Relaxed surfaces of CaCdSi2P4 (I-4)

Miller indices refer to the conventional cell with roughly a = 6.1 Å, c = 9.6 Å. A slab's termination, or an adsorbate's site, needn't be the most stable one. Unless it was free, the lattice is the bulk crystal's, which may come from another functional.

A (101) slab (3 Ca, 3 Cd, 12 P and 6 Si atoms), relaxed in r2SCAN with the first 8 atoms held:
24
Lattice="6.2028 0 0 -3.1014 5.5046 0 0 0 29.4502" pbc="T T F"
Ca 3.101 2.01 12.635
P 5.055 0.118 13.297
Cd 0 3.889 13.916
P 1.488 1.892 14.919
Si 0 0.263 15.197
P -1.953 3.946 15.756
Si 3.101 2.141 16.478
P 4.714 0.599 16.816
P -1.063 3.609 7.862
Ca 0.417 0.751 8.024
Cd 3.525 2.317 9.381
P 1.532 5.42 9.717
Si -0.044 3.821 9.837
P 1.141 1.981 10.497
Si -0.005 0.11 11.359
P -1.46 4.071 11.56
Ca 0.036 4.039 17.806
P 1.91 1.891 18.384
P -1.518 3.412 20.135
Si 3.14 1.799 20.221
P 1.232 5.424 20.539
Cd 0.569 0.131 20.686
Si 0.458 3.48 20.999
P 1.726 1.971 21.968

A (102) slab (6 Ca, 6 Cd, 24 P and 12 Si atoms), relaxed in r2SCAN with the first 16 atoms held:
48
Lattice="6.2028 0 0 0 15.3827 0 0 0 24.6653" pbc="T T F"
P 4.714 2.467 11.178
P 4.249 5.975 11.294
Ca 3.101 0.188 11.373
Si 3.101 4.034 11.373
Si 3.101 7.879 11.373
Cd 3.101 11.725 11.373
P 5.055 13.566 11.367
P 4.59 9.509 11.654
P 1.613 7.657 13.011
P 1.148 11.166 13.128
Cd 0 1.532 13.207
P 1.953 3.374 13.201
Ca 0 5.378 13.207
Si 0 9.224 13.207
Si 0 13.069 13.207
P 1.488 14.699 13.488
P 4.234 10.924 7.352
P 4.979 3.265 7.584
P 5.341 7.712 7.578
P 4.632 14.461 7.921
Si 3.698 8.928 8.139
Cd 3.365 1.426 8.208
Ca 3.437 5.568 8.199
Si 3.379 12.704 8.248
Ca 6.199 10.213 9.319
P 1.509 12.582 9.327
Si 6.063 2.731 9.402
P 1.118 0.849 9.489
P 2.037 8.304 9.459
Si 6.201 14.281 9.526
Cd 0.075 6.372 9.616
P 1.498 4.261 9.772
P 4.74 12.868 14.856
P 4.21 0.927 15
Cd 3.139 6.715 14.992
P 4.967 8.597 14.998
Si 3.026 2.798 15.094
Si 3.051 14.357 15.125
P 4.476 4.52 15.409
Ca 3.007 10.744 15.465
Si 0.265 4.375 16.246
Ca 0.251 15.276 16.281
Si 0.34 8.219 16.48
Cd 0.271 11.903 16.53
P 1.412 2.565 16.628
P 1.294 6.238 16.828
P 2.296 13.467 16.998
P 1.235 9.783 17.562
